Relaxed point defects in CsSbSe2 (C2/c)

Each is one defect in a periodic cell, named by the atoms that it adds and removes. Nearby atoms may have rearranged, and its site needn't be the most stable one. Unless it was free, the lattice is the bulk crystal's, which may come from another functional.

Sn in place of one Sb atom (Cs16Sb15Se32Sn, charge -1), loosely relaxed in r2SCAN:
64
Lattice="0 10.5958 0 12.5514 5.2979 0.2764 4.9101 0 -19.4333" pbc="T T T"
Sb 8.723 6.621 -18.996
Se 15.896 8.368 -18.898
Se 7.177 11.548 -18.733
Se 13.523 11.676 -18.742
Cs 12.037 4.601 -17.848
Sb 7.187 3.233 -17.73
Se 12.13 8.351 -17.622
Cs 4.339 5.942 -17.037
Cs 16.833 15.771 -16.713
Se 9.255 3.038 -16.135
Cs 9.005 9.844 -16.12
Sb 13.931 8.411 -15.698
Se 5.514 2.929 -15.446
Se 7.701 6.414 -15.012
Se 13.797 6.055 -14.918
Sb 12.487 11.947 -14.749
Sn 7.61 3.792 -14.126
Se 14.746 12.722 -14.065
Se 6.119 9.773 -13.925
Se 12.355 9.464 -13.836
Sb 6.127 7.388 -13.193
Cs 10.784 6.023 -12.903
Se 10.917 12.826 -12.832
Cs 3.144 4.677 -12.162
Cs 15.59 15.664 -11.865
Cs 7.844 11.397 -11.182
Se 7.813 7.594 -11.145
Sb 12.647 12.685 -10.854
Se 6.38 4.245 -10.104
Se 12.509 4.437 -10.037
Sb 11.226 9.136 -9.875
Se 3.982 7.488 -9.841
Sb 6.262 6.736 -9.22
Se 13.489 8.425 -9.156
Se 4.827 11.48 -9.118
Se 11.048 11.647 -9.027
Sb 4.794 3.217 -8.246
Cs 9.58 4.549 -7.93
Se 9.657 8.314 -7.936
Cs 1.853 5.925 -7.179
Cs 14.344 5.378 -6.972
Se 6.561 3.01 -6.321
Cs 6.58 9.81 -6.346
Sb 11.398 8.505 -5.962
Se 2.739 3.086 -5.066
Se 11.29 6.168 -5.123
Se 5.194 6.323 -5.126
Sb 9.95 12.06 -5.045
Sb 4.997 3.807 -4.318
Se 12.202 12.811 -4.332
Se 9.79 9.568 -4.157
Se 3.677 9.75 -4.247
Sb 3.637 7.45 -3.278
Se 8.386 12.893 -3.113
Cs 8.329 6.126 -2.991
Cs 0.648 10.528 -2.391
Cs 0.64 4.686 -2.33
Se 5.373 7.825 -1.351
Cs 5.266 11.513 -1.363
Sb 10.182 12.678 -1.186
Se 3.997 4.32 -0.67
Se 10.158 4.425 -0.368
Se 1.565 7.536 -0.194
Sb 8.744 9.167 -0.159

Sn in place of one Sb atom (Cs16Sb15Se32Sn, charge +1), loosely relaxed in r2SCAN:
64
Lattice="0 10.5958 0 12.5514 5.2979 0.2764 4.9101 0 -19.4333" pbc="T T T"
Sb 8.492 6.827 -18.911
Se 15.908 8.47 -18.851
Se 13.383 11.654 -18.902
Se 7.53 11.063 -18.719
Sn 7.729 2.744 -17.862
Cs 12.099 4.672 -17.802
Se 12.101 8.377 -17.604
Cs 4.335 10.557 -17.083
Cs 16.564 11.648 -16.986
Se 5.742 3.36 -16.329
Se 9.383 3.008 -15.855
Cs 9.199 9.754 -15.751
Sb 13.942 8.528 -15.721
Se 13.931 6.173 -14.931
Se 7.768 6.362 -14.891
Sb 12.525 12.024 -14.653
Sb 7.422 3.857 -14.393
Se 6.101 9.671 -13.897
Se 14.772 12.796 -13.946
Se 12.401 9.517 -13.796
Sb 6.072 7.351 -13.006
Cs 11.015 6.086 -12.751
Se 10.905 12.868 -12.754
Cs 15.553 15.767 -11.8
Cs 15.585 9.998 -11.741
Se 7.893 7.534 -11.124
Cs 7.868 11.319 -11.065
Sb 12.645 12.707 -10.778
Se 6.377 4.209 -10.111
Se 4.098 7.548 -10.021
Se 12.572 4.445 -9.947
Sb 11.192 9.184 -9.87
Sb 6.29 6.699 -9.218
Se 13.43 8.384 -9.171
Se 4.834 11.463 -9.102
Se 11.051 11.67 -8.957
Sb 4.771 3.198 -8.255
Se 9.608 8.336 -7.965
Cs 9.586 4.545 -7.923
Cs 1.846 5.958 -7.265
Cs 14.354 5.398 -6.933
Se 6.531 3.007 -6.307
Cs 6.558 9.82 -6.32
Sb 11.376 8.53 -6.014
Se 11.299 6.201 -5.17
Se 5.128 6.323 -5.206
Se 2.698 3.084 -5.054
Sb 9.954 12.076 -5.121
Sb 4.961 3.821 -4.363
Se 12.179 12.877 -4.37
Se 9.772 9.601 -4.192
Se 3.595 9.657 -4.233
Sb 3.498 7.33 -3.388
Se 8.347 12.945 -3.226
Cs 8.347 6.102 -3.127
Cs 0.619 0.084 -2.435
Cs 13.026 10.012 -2.206
Cs 5.406 11.229 -1.594
Se 5.259 7.437 -1.396
Sb 10.108 12.68 -1.301
Se 10.138 4.397 -0.387
Se 1.412 7.619 -0.358
Se 3.591 4.269 -0.308
Sb 8.721 9.108 -0.175

Sn in place of one Sb atom (Cs16Sb15Se32Sn, atomic moments summing to 0.6 μB), loosely relaxed in r2SCAN:
64
Lattice="0 10.5958 0 12.5514 5.2979 0.2764 4.9101 0 -19.4333" pbc="T T T"
Sb 8.624 6.73 -18.978
Se 15.937 8.41 -18.881
Se 7.327 11.321 -18.757
Se 13.468 11.654 -18.815
Sn 7.318 3.051 -17.858
Cs 12.033 4.588 -17.751
Se 12.101 8.33 -17.67
Cs 16.786 11.382 -16.855
Cs 16.831 15.859 -16.759
Se 9.238 3.044 -15.973
Cs 9.096 9.818 -16.016
Sb 13.892 8.51 -15.744
Se 5.409 3.134 -15.399
Se 13.833 6.166 -14.921
Se 7.715 6.375 -14.93
Sb 12.453 12.048 -14.736
Sb 7.518 3.847 -14.23
Se 14.721 12.801 -14.062
Se 6.104 9.721 -13.959
Se 12.302 9.54 -13.884
Sb 6.073 7.387 -13.104
Cs 10.907 6.09 -12.805
Se 10.896 12.883 -12.79
Cs 15.616 9.98 -11.904
Cs 15.593 15.76 -11.854
Cs 7.876 11.345 -11.158
Se 7.829 7.578 -11.148
Sb 12.656 12.691 -10.841
Se 6.39 4.233 -10.121
Se 12.578 4.432 -10.002
Se 3.984 7.496 -9.942
Sb 11.222 9.149 -9.9
Sb 6.235 6.728 -9.241
Se 13.483 8.385 -9.235
Se 4.877 11.453 -9.116
Se 11.069 11.642 -9.009
Sb 4.812 3.191 -8.266
Cs 9.61 4.523 -7.955
Se 9.656 8.297 -7.975
Cs 1.843 0.073 -7.263
Cs 1.852 5.91 -7.263
Se 6.592 3.006 -6.329
Cs 6.608 9.82 -6.316
Sb 11.419 8.485 -6.019
Se 11.344 6.151 -5.176
Se 5.177 6.337 -5.234
Se 2.765 3.074 -5.081
Sb 9.985 12.034 -5.071
Sb 5.02 3.833 -4.385
Se 12.228 12.811 -4.363
Se 3.645 9.713 -4.259
Se 9.827 9.537 -4.191
Sb 3.583 7.386 -3.391
Se 8.387 12.868 -3.159
Cs 8.367 6.075 -3.112
Cs 0.622 10.551 -2.419
Cs 13.147 9.976 -2.149
Cs 5.316 11.393 -1.465
Se 5.337 7.596 -1.432
Sb 10.163 12.681 -1.22
Se 3.808 4.258 -0.42
Se 10.108 4.418 -0.369
Se 1.494 7.547 -0.304
Sb 8.768 9.133 -0.177
